Relaxed structures from a DFT study of AlMe3 adsorbed on hydroxylated β-Ga2O3(010), with 5.8 terminal OH and 5.8 bridging OH per nm²

They can include metastable forms and reference structures, such as a clean host or a free molecule. Learned potentials proposed many of the starting structures, and made any amorphous part.

A slab (AlC3Ga48H41O88), relaxed in r2SCAN+rVV10 with the first 64 atoms held:
181
Lattice="11.595 0 0 -2.9132 11.8541 0 0 0 33" pbc="T T F"
H 0.086 2.013 5
H 5.877 2.017 5.003
H 3.481 5.823 5.08
H 9.279 5.826 5.08
H 0.776 6.104 5.14
H 6.575 6.106 5.142
H 3.143 9.469 5.338
H 8.938 9.467 5.337
O 2.661 6.245 5.365
O 8.458 6.245 5.366
O -0.102 5.953 5.536
O 5.697 5.956 5.538
O 2.764 10.25 5.752
O 8.56 10.249 5.751
O -0.211 1.915 5.909
O 5.583 1.913 5.912
H -0.789 7.461 6.334
H 5.008 7.463 6.335
H 4.661 0.448 6.402
H 10.461 0.448 6.402
H -1.98 11.414 6.382
H 3.818 11.414 6.382
H 4.384 3.201 6.571
H 10.173 3.206 6.567
Ga 0.117 4.928 7.009
Ga 5.914 4.929 7.009
Ga 2.827 6.977 6.999
Ga 8.624 6.977 7
O 1.466 0.061 7.066
O 7.263 0.061 7.067
O -1.32 7.886 7.054
O 4.476 7.888 7.054
O 1.3 11.826 7.138
O 7.098 11.827 7.137
O 1.547 3.789 7.156
O 7.344 3.789 7.156
O 4.306 3.982 7.152
O 10.102 3.982 7.155
O 1.374 8.075 7.207
O 7.172 8.075 7.207
Ga 1.709 9.922 7.244
Ga 7.506 9.922 7.244
Ga 1.116 1.959 7.26
Ga 6.912 1.959 7.261
Ga 2.921 4.041 8.534
Ga 8.717 4.042 8.535
Ga 4.236 1.048 8.644
Ga 10.034 1.049 8.644
O 2.686 2.036 8.598
O 8.483 2.036 8.598
O 0.06 5.902 8.586
O 5.857 5.903 8.587
O 2.857 5.961 8.554
O 8.654 5.961 8.554
Ga -0.029 7.827 8.558
Ga 5.768 7.827 8.558
O 0.17 9.835 8.603
O 5.967 9.835 8.604
Ga -1.381 10.825 8.586
Ga 4.416 10.825 8.587
O 2.834 9.941 8.747
O 8.632 9.941 8.747
O 0.025 1.931 8.768
O 5.823 1.93 8.769
O 4.16 3.994 10.046
O 1.55 3.857 10.123
O 7.333 3.871 10.126
O 9.943 3.98 10.052
Ga -0.039 4.834 10.066
Ga 5.764 4.877 10.113
Ga 2.905 7.002 10.07
Ga 8.706 7.018 10.065
O -1.275 7.88 10.059
O 4.523 7.86 10.085
O 1.338 8.007 10.136
O 7.126 8.002 10.143
O 4.39 11.822 10.149
O 4.277 0.035 10.179
O 10.065 0.045 10.182
Ga 1.332 1.872 10.208
Ga 7.116 1.884 10.209
Ga 1.555 9.977 10.213
Ga 7.338 9.979 10.205
O -1.403 11.815 10.151
Ga 2.989 4.044 11.543
O 2.76 2.059 11.636
O 8.545 2.088 11.636
Ga 8.751 4.075 11.557
O 0.074 5.887 11.568
O 2.856 5.97 11.601
O 8.627 5.985 11.586
Ga -0.101 7.802 11.601
Ga 5.689 7.803 11.636
O 0.098 9.794 11.641
O 5.89 9.787 11.627
Ga 4.337 1.065 11.707
Ga 10.127 1.104 11.694
O 0.151 1.954 11.71
O 5.933 1.958 11.716
O 5.835 5.885 11.663
O 8.507 9.924 11.733
Ga -1.477 10.794 11.691
Ga 4.324 10.805 11.691
O 2.723 9.908 11.751
O 4.25 3.952 13.021
O 10.033 4.026 13.012
Ga 0.031 4.896 13.093
Ga 2.875 7.009 13.115
Ga 8.678 6.964 13.142
O -1.309 7.789 13.095
O 1.306 7.948 13.149
O 4.268 0.028 13.225
O 7.242 0.005 13.201
O 10.063 0.082 13.207
Ga 1.36 1.866 13.222
Ga 7.18 1.923 13.201
O 1.584 3.889 13.158
O 7.383 3.933 13.171
Ga 5.811 4.9 13.232
O 4.517 7.786 13.227
O 7.115 7.951 13.175
Ga 1.417 9.95 13.216
Ga 7.233 10.021 13.197
O -1.453 11.82 13.226
Ga 3.063 3.935 14.446
Ga 8.924 4.011 14.526
O 5.802 9.806 14.457
O -0.002 1.973 14.632
O 2.739 2.096 14.587
O 8.54 2.162 14.592
O 0.022 9.711 14.554
O 5.852 1.983 14.678
O 0.115 5.87 14.657
O 2.924 5.892 14.664
O 8.541 5.892 14.674
Ga -0.194 7.825 14.698
Ga 5.867 7.86 14.677
O 8.506 9.973 14.72
Ga 4.367 10.842 14.75
Ga 4.226 1.046 14.769
Ga 9.976 1.048 14.784
O 5.54 5.777 14.844
O 2.699 9.94 14.81
Ga -1.413 10.807 14.783
H 3.892 6.01 14.881
H -0.088 2.765 15.196
H -0.403 5.372 15.342
H 6.403 1.692 15.43
H 9.084 6.429 15.357
H 7.974 10.428 15.422
H 2.167 10.507 15.442
H 2.001 8.525 15.75
H 1.891 6.973 15.824
O 10.274 4.019 15.855
O -1.531 7.479 15.963
O 1.403 7.797 16.019
O 4.069 3.882 16.08
O 4.413 0.018 16.255
O 10.183 0.013 16.252
O 4.407 11.851 16.265
H -1.947 8.242 16.373
O -1.22 11.552 16.412
H 7.44 3.373 16.485
Al 5.424 5.08 16.532
C 6.549 8.016 16.516
H 7.357 8.742 16.452
H 0.606 11.695 16.611
H 0.889 0.141 16.708
H 6.403 11.725 16.664
H 3.702 3.301 16.752
H 9.944 4.014 16.758
H 3.589 11.745 16.769
H 6.948 7.098 16.946
C 7.043 4.148 17.151
H 5.792 8.421 17.185
H 7.844 4.868 17.355
H 3.824 6.959 17.438
C 4.449 6.163 17.859
H 6.85 3.636 18.101
H 3.761 5.51 18.411
H 5.09 6.638 18.604

A slab (Ga48H32O88), relaxed in r2SCAN+rVV10 with the first 64 atoms held:
168
Lattice="11.595 0 0 -2.9132 11.8541 0 0 0 29" pbc="T T F"
H 0.086 2.013 5
H 5.877 2.017 5.003
H 3.481 5.823 5.08
H 9.279 5.826 5.08
H 0.776 6.104 5.14
H 6.575 6.106 5.142
H 3.143 9.469 5.338
H 8.938 9.467 5.337
O 2.661 6.245 5.365
O 8.458 6.245 5.366
O -0.102 5.953 5.536
O 5.697 5.956 5.538
O 2.764 10.25 5.752
O 8.56 10.249 5.751
O -0.211 1.915 5.909
O 5.583 1.913 5.912
H -0.789 7.461 6.334
H 5.008 7.463 6.335
H 4.661 0.448 6.402
H 10.461 0.448 6.402
H -1.98 11.414 6.382
H 3.818 11.414 6.382
H 4.384 3.201 6.571
H 10.173 3.206 6.567
Ga 0.117 4.928 7.009
Ga 5.914 4.929 7.009
Ga 2.827 6.977 6.999
Ga 8.624 6.977 7
O 1.466 0.061 7.066
O 7.263 0.061 7.067
O -1.32 7.886 7.054
O 4.476 7.888 7.054
O 1.3 11.826 7.138
O 7.098 11.827 7.137
O 1.547 3.789 7.156
O 7.344 3.789 7.156
O 4.306 3.982 7.152
O 10.102 3.982 7.155
O 1.374 8.075 7.207
O 7.172 8.075 7.207
Ga 1.709 9.922 7.244
Ga 7.506 9.922 7.244
Ga 1.116 1.959 7.26
Ga 6.912 1.959 7.261
Ga 2.921 4.041 8.534
Ga 8.717 4.042 8.535
Ga 4.236 1.048 8.644
Ga 10.034 1.049 8.644
O 2.686 2.036 8.598
O 8.483 2.036 8.598
O 0.06 5.902 8.586
O 5.857 5.903 8.587
O 2.857 5.961 8.554
O 8.654 5.961 8.554
Ga -0.029 7.827 8.558
Ga 5.768 7.827 8.558
O 0.17 9.835 8.603
O 5.967 9.835 8.604
Ga -1.381 10.825 8.586
Ga 4.416 10.825 8.587
O 2.834 9.941 8.747
O 8.632 9.941 8.747
O 0.025 1.931 8.768
O 5.823 1.93 8.769
O 9.948 3.978 10.047
O -1.292 7.886 10.039
O 4.507 7.877 10.043
O 1.542 3.849 10.134
O 7.34 3.848 10.13
O 4.15 3.982 10.052
Ga -0.034 4.838 10.069
Ga 5.763 4.843 10.076
Ga 2.897 7.003 10.07
Ga 8.698 7.005 10.07
O 1.33 8.016 10.138
O 7.129 8.011 10.141
O 4.276 0.049 10.188
O 10.073 0.046 10.187
Ga 1.33 1.871 10.22
Ga 7.127 1.869 10.214
Ga 1.547 9.993 10.21
Ga 7.347 9.989 10.215
O -1.403 11.815 10.156
O 4.396 11.814 10.155
Ga 2.987 4.045 11.571
Ga 8.782 4.048 11.559
O 0.046 5.905 11.568
O 5.848 5.892 11.587
O 2.813 5.963 11.589
O 8.618 5.965 11.589
Ga -0.127 7.823 11.565
Ga 5.673 7.809 11.569
O 0.089 9.81 11.647
O 5.893 9.792 11.648
Ga 4.351 1.064 11.732
Ga 10.158 1.06 11.732
O 0.175 1.922 11.745
O 5.967 1.928 11.74
O 2.777 2.062 11.655
O 8.578 2.055 11.653
O 2.703 9.943 11.744
Ga -1.482 10.817 11.713
Ga 4.323 10.8 11.702
O 8.501 9.943 11.752
O 4.283 4.002 13.018
O 10.093 4.002 12.999
O -1.42 7.856 13.016
O 4.386 7.851 13.021
O 7.453 3.913 13.148
Ga 0.083 4.894 13.087
Ga 5.879 4.869 13.109
Ga 2.793 6.975 13.123
Ga 8.597 6.958 13.134
Ga 7.229 1.886 13.222
O 1.635 3.912 13.176
O 7.041 7.94 13.177
O 1.234 7.955 13.15
Ga 1.436 9.971 13.228
Ga 7.238 9.958 13.242
O 4.381 11.817 13.245
O 10.064 0.035 13.258
O 4.278 0.05 13.266
Ga 1.419 1.901 13.26
O -1.432 11.832 13.262
Ga 3.206 4.013 14.543
Ga 9.002 3.999 14.506
Ga 5.499 7.833 14.536
Ga -0.304 7.857 14.526
O 5.852 2.023 14.625
O 2.796 2.169 14.622
O 8.566 2.166 14.64
O 5.883 5.923 14.633
O 0.092 5.959 14.605
O 0.044 9.702 14.587
O 5.836 9.69 14.594
O 0.027 1.961 14.653
O 2.827 5.922 14.659
O 8.648 5.889 14.673
O 2.741 9.88 14.732
Ga 10.004 1.031 14.82
Ga 4.24 1.068 14.826
O 8.54 9.91 14.751
Ga -1.398 10.814 14.811
Ga 4.39 10.797 14.794
H -0.038 2.747 15.227
H 5.396 5.434 15.345
H -0.362 5.473 15.333
H 3.364 6.423 15.338
H 9.179 6.398 15.355
H 2.205 10.297 15.446
H 6.308 2.127 15.47
H 8.004 10.322 15.47
O 10.322 4.041 15.864
O 4.379 4.129 15.988
O -1.365 7.526 16.015
O 4.438 7.526 16.029
O 4.483 0.029 16.286
O 7.289 11.852 16.287
H -1.762 8.306 16.414
H 4.043 8.314 16.411
O -1.201 11.549 16.44
O 4.474 11.638 16.386
H 0.914 0.154 16.728
H 0.696 11.735 16.692
H 6.419 11.709 16.696
H 3.583 11.795 16.732
H 10.019 4.029 16.775
H 3.979 4.448 16.802
